Relaxed structures: Os on InAlAs2(001)

The contact is strained to fit the semiconductor's face, in one or more orientations, and the learned potential PET-MAD chose the terminations. DFT then relaxed each cell, with the semiconductor's middle held.

A periodic cell with two interfaces (Al17As35In16Os72), relaxed in r2SCAN:
140
Lattice="8.3112 0 0 0 8.3112 0 3.4449 -4.0989 38.7256" pbc="T T T"
As 2.078 0 0
As 6.233 0 0
As 2.078 4.156 0
As 6.233 4.156 0
In 2.078 2.078 1.603
In 6.233 2.078 1.603
In 2.078 6.233 1.603
In 6.233 6.233 1.603
As 4.156 2.078 3.206
As 8.311 2.078 3.206
As 4.156 6.233 3.206
As 8.311 6.233 3.206
Al 4.156 0 4.554
Al 8.311 0 4.554
Al 4.156 4.156 4.554
Al 8.311 4.156 4.554
As 2.078 0.036 5.868
As 2.078 4.157 5.869
As 6.233 -0.022 5.956
As 6.233 4.146 5.953
In 2.075 6.258 7.407
In 2.074 2.102 7.473
In 6.228 2.062 7.568
In 6.229 6.212 7.596
As 4.089 1.996 9.127
As 8.368 1.988 9.124
As 4.022 6.168 9.173
As 8.439 6.159 9.171
Al 3.87 -0.077 10.648
Al 8.583 -0.084 10.645
Al 3.888 3.999 10.645
Al 8.563 3.989 10.644
Al 2.065 6.081 11.239
As 6.227 1.139 11.402
As 6.228 5.294 11.4
As 2.067 1.892 11.504
Os 2.074 4.061 12.602
Os 2.077 -0.256 12.672
Os 7.599 -0.254 12.948
Os 4.859 -0.252 12.951
Os 4.865 3.917 12.955
Os 7.593 3.921 12.954
Os 3.415 1.87 13.714
Os 9.042 1.871 13.713
Os 3.438 6.015 13.738
Os 9.017 6.017 13.737
Os 6.232 1.884 13.777
Os 6.231 6.034 13.774
Os 3.454 -0.2 15.286
Os 6.23 -0.203 15.344
Os 9.005 -0.2 15.284
Os 3.454 3.937 15.303
Os 9.006 3.939 15.301
Os 6.23 3.95 15.355
Os 2.073 1.868 16.065
Os 4.834 1.86 16.101
Os 7.624 1.86 16.103
Os 2.074 6.026 16.064
Os 4.82 6.017 16.097
Os 7.641 6.016 16.099
Os 2.071 -0.209 17.675
Os 4.84 -0.21 17.686
Os 7.62 -0.209 17.686
Os 2.072 3.946 17.681
Os 4.834 3.946 17.685
Os 7.625 3.945 17.685
Os 3.454 1.867 18.506
Os 6.231 1.867 18.5
Os 9 1.867 18.506
Os 3.455 6.025 18.502
Os 6.232 6.021 18.495
Os 8.999 6.025 18.502
Os 3.457 -0.214 20.083
Os 6.231 -0.209 20.082
Os 8.998 -0.211 20.089
Os 3.456 3.944 20.083
Os 6.231 3.947 20.083
Os 8.998 3.946 20.09
Os 2.075 1.868 20.883
Os 4.839 1.868 20.882
Os 7.615 1.869 20.903
Os 2.074 6.025 20.882
Os 4.839 6.024 20.882
Os 7.615 6.024 20.903
Os 2.071 -0.21 22.469
Os 4.845 -0.208 22.469
Os 7.613 -0.208 22.505
Os 2.071 3.947 22.469
Os 4.843 3.947 22.469
Os 7.615 3.946 22.504
Os 3.459 -2.299 23.27
Os 6.22 -2.286 23.304
Os 9.006 -2.286 23.302
Os 3.457 1.856 23.268
Os 6.219 1.87 23.303
Os 9.006 1.87 23.301
Os 3.456 -0.231 24.804
Os 3.456 3.923 24.803
Os 6.191 -0.197 24.857
Os 9.037 -0.197 24.854
Os 6.192 3.957 24.858
Os 9.037 3.957 24.854
Os 7.617 -2.273 25.597
Os 7.615 1.883 25.599
Os 4.839 -2.297 25.746
Os 10.388 -2.297 25.748
Os 10.386 1.859 25.748
Os 4.838 1.859 25.75
As 7.612 -0.17 27.006
As 7.613 3.986 27.006
As 3.455 0.243 27.166
As 3.461 4.398 27.165
In 5.472 -1.991 28.385
In 9.743 -1.998 28.384
In 5.471 2.163 28.387
In 9.741 2.161 28.384
As 7.607 -2.085 30.033
As 7.607 2.07 30.034
As 3.451 -1.976 30.176
As 3.449 2.179 30.176
Al 7.603 0.004 31.429
Al 7.604 4.16 31.429
Al 3.447 0.095 31.504
Al 3.448 4.251 31.504
As 5.544 0.055 32.827
As 9.662 0.055 32.827
As 5.544 4.21 32.827
As 9.662 4.211 32.827
In 5.523 -2.021 34.427
In 9.678 -2.021 34.427
In 5.523 2.135 34.427
In 9.678 2.135 34.427
As 3.445 -2.021 36.03
As 7.6 -2.021 36.03
As 3.445 2.135 36.03
As 7.6 2.135 36.03
Al 3.445 0.057 37.378
Al 7.6 0.057 37.378
Al 3.445 4.212 37.378
Al 7.6 4.212 37.378

A periodic cell with two interfaces (Al25As54In26Os120), relaxed in r2SCAN:
225
Lattice="-8.3112 0 0 -4.1556 -12.4669 0 3.4007 -0.0186 42.1328" pbc="T T T"
As -10.389 -8.311 0
As -6.233 -8.311 0
As -6.233 -4.156 0
As -2.078 -4.156 0
As -6.233 0 0
As -2.078 0 0
In -10.389 -10.389 1.603
In -6.233 -10.389 1.603
In -6.233 -6.233 1.603
In -2.078 -6.233 1.603
In -6.233 -2.078 1.603
In -2.078 -2.078 1.603
As -8.311 -10.389 3.206
As -4.156 -10.389 3.206
As -8.311 -6.233 3.206
As -4.156 -6.233 3.206
As -8.311 -2.078 3.206
As -4.156 -2.078 3.206
Al -8.311 -12.467 4.554
Al -4.156 -12.467 4.554
Al -8.311 -8.311 4.554
Al -4.156 -8.311 4.554
Al -8.311 -4.156 4.554
Al -4.156 -4.156 4.554
As -6.271 -8.292 5.858
As -10.352 -8.242 5.9
As -6.182 -0.089 5.938
As -2.115 -0.007 5.867
As -6.222 -4.176 5.96
As -2.082 -4.195 5.955
In -10.062 -10.379 7.395
In -6.719 -10.371 7.41
In -6.416 -6.294 7.549
In -2.152 -2.061 7.49
In -1.838 -6.25 7.645
In -6.034 -2.147 7.653
As -4.238 -10.393 8.219
As -4.166 -6.186 8.982
As 0.005 -2.11 9.026
As -4.012 -1.514 9.269
As -8.231 -6.06 9.389
As -8.423 -10.148 9.537
Al -4.286 -12.263 9.632
Al -4.286 -8.489 9.589
Al -8.447 -7.95 11.031
Al -8.48 -12.062 11.185
Al -4.338 -6.024 11.419
As -1.682 -4.774 11.443
Al -3.287 -2.435 11.397
Al -0.081 -2.416 11.439
As -11.064 -12.067 11.538
As -5.91 -8.754 11.463
As -2.734 -8.771 11.476
As -5.844 -3.802 11.455
As -5.809 -12.041 11.567
Os -2.927 -10.36 13.319
Os -5.781 -10.345 13.32
Os -4.362 -7.951 13.283
Os -1.632 -3.027 13.348
Os -3.067 -0.549 13.299
Os -0.165 -0.546 13.28
Os -8.52 -10.454 13.41
Os -9.843 -7.977 13.434
Os -7.179 -7.976 13.412
Os -8.571 -5.447 13.418
Os -5.784 -5.419 13.444
Os -5.713 -0.523 13.442
Os -2.987 -5.48 13.467
Os -7.1 -3.049 13.472
Os -4.457 -3.027 13.487
Os -4.361 -9.605 15.437
Os -8.498 -12.096 15.456
Os -5.742 -12.121 15.46
Os -2.992 -12.099 15.464
Os -9.9 -9.624 15.492
Os -7.142 -9.622 15.486
Os -8.517 -7.078 15.509
Os -5.75 -7.121 15.497
Os -2.979 -7.138 15.504
Os -4.376 -4.655 15.526
Os -7.164 -4.649 15.531
Os -1.585 -4.614 15.516
Os -5.765 -2.113 15.536
Os -2.973 -2.123 15.484
Os -0.235 -2.122 15.486
Os -8.52 -10.456 17.616
Os -5.747 -10.466 17.59
Os -2.985 -10.462 17.599
Os -7.134 -7.967 17.594
Os -4.368 -7.973 17.58
Os -1.589 -7.973 17.598
Os -8.532 -5.469 17.626
Os -5.759 -5.486 17.615
Os -2.974 -5.478 17.608
Os -7.15 -2.977 17.605
Os -4.361 -2.969 17.602
Os -1.603 -2.964 17.616
Os -5.754 -0.453 17.582
Os -2.972 -0.473 17.583
Os -0.211 -0.469 17.583
Os -8.518 -12.109 19.722
Os -5.755 -12.099 19.73
Os -2.977 -12.098 19.728
Os -9.911 -9.605 19.729
Os -7.131 -9.604 19.723
Os -4.366 -9.604 19.724
Os -8.519 -7.116 19.738
Os -5.749 -7.119 19.738
Os -2.98 -7.123 19.748
Os -7.136 -4.619 19.737
Os -4.368 -4.614 19.724
Os -1.598 -4.622 19.74
Os -5.751 -2.115 19.73
Os -2.985 -2.111 19.724
Os -0.207 -2.114 19.727
Os -5.752 -10.47 21.847
Os -4.37 -7.971 21.844
Os -1.596 -7.964 21.845
Os -2.987 -5.476 21.847
Os -7.139 -2.98 21.842
Os -1.601 -2.979 21.848
Os -5.757 -0.483 21.845
Os -2.983 -0.477 21.849
Os -0.214 -0.479 21.845
Os -8.526 -10.472 21.854
Os -2.987 -10.471 21.859
Os -7.136 -7.972 21.85
Os -5.756 -5.476 21.863
Os -0.216 -5.473 21.861
Os -4.369 -2.976 21.852
Os -8.524 -12.114 23.999
Os -5.757 -12.108 24.009
Os -2.98 -12.116 23.985
Os -7.138 -9.617 23.973
Os -4.373 -9.608 23.981
Os -1.599 -9.605 23.959
Os -8.527 -7.136 23.971
Os -5.752 -7.126 23.981
Os -2.979 -7.119 23.996
Os -7.136 -4.612 23.993
Os -4.367 -4.604 23.973
Os -1.604 -4.623 23.971
Os -5.75 -2.129 23.989
Os -2.994 -2.121 23.974
Os -0.21 -2.132 23.974
Os -8.529 -10.454 26.091
Os -5.754 -10.462 26.099
Os -2.981 -10.455 26.075
Os -7.137 -7.975 26.08
Os -4.362 -7.953 26.093
Os -1.604 -7.964 26.098
Os -5.73 -5.469 26.085
Os -2.983 -5.455 26.089
Os -0.223 -5.493 26.069
Os -7.133 -2.964 26.095
Os -4.383 -2.952 26.131
Os -1.599 -2.96 26.07
Os -5.769 -0.496 26.104
Os -2.981 -0.488 26.122
Os -0.206 -0.498 26.094
Os -1.595 -9.613 28.134
Os -5.777 -7.093 28.149
Os -0.187 -7.111 28.14
Os -7.146 -4.655 28.113
Os -1.575 -4.593 28.107
Os -5.745 -12.072 28.199
Os -3.003 -12.055 28.176
Os -8.505 -12.029 28.215
Os -7.139 -9.661 28.168
Os -4.364 -9.62 28.165
Os -4.377 -4.599 28.172
Os -0.247 -2.152 28.163
Os -2.951 -2.146 28.176
Os -2.972 -7.085 28.332
Os -5.757 -2.122 28.308
As 1.029 -3.2 30.021
As -7.174 -11.24 30.114
As -1.523 -8.177 30.085
As -4.455 -8.015 30.086
As -2.838 -5.212 30.07
As -5.793 -0.298 30.112
In -7.162 -7.682 30.496
In -1.516 -1.574 30.548
In -4.054 -10.974 30.567
In -4.252 -2.78 30.613
In -2.717 -6.722 32.266
In -6.977 -5.706 32.438
In -7.177 -9.881 32.489
In 1.274 -2.85 32.696
As -4.728 -10.469 33.277
As -1.127 -2.073 33.344
As -1.195 -10.39 33.443
As -4.619 -2.177 33.367
As -4.818 -6.351 33.753
As -0.736 -6.376 33.883
Al -9.043 -12.43 34.758
Al -0.762 -0.039 34.758
Al -4.833 -8.47 34.897
Al -4.824 -4.17 34.892
Al -0.858 -4.155 34.887
Al -0.776 -8.544 35.014
As -6.982 -12.48 36.181
As -6.937 -8.383 36.234
As 1.316 -4.148 36.181
As 1.325 -0.051 36.159
As -2.838 -8.361 36.313
As -2.839 -4.156 36.309
In -6.988 -10.408 37.834
In -2.833 -10.408 37.834
In -6.988 -6.252 37.834
In -2.833 -6.252 37.834
In -2.833 -2.096 37.834
In 1.323 -2.096 37.834
As -4.911 -10.408 39.437
As -0.755 -10.408 39.437
As -4.911 -6.252 39.437
As -0.755 -6.252 39.437
As -4.911 -2.096 39.437
As -0.755 -2.096 39.437
Al -4.911 -8.33 40.785
Al -0.755 -8.33 40.785
Al -4.911 -4.174 40.785
Al -0.755 -4.174 40.785
Al -4.911 -0.019 40.785
Al -0.755 -0.019 40.785
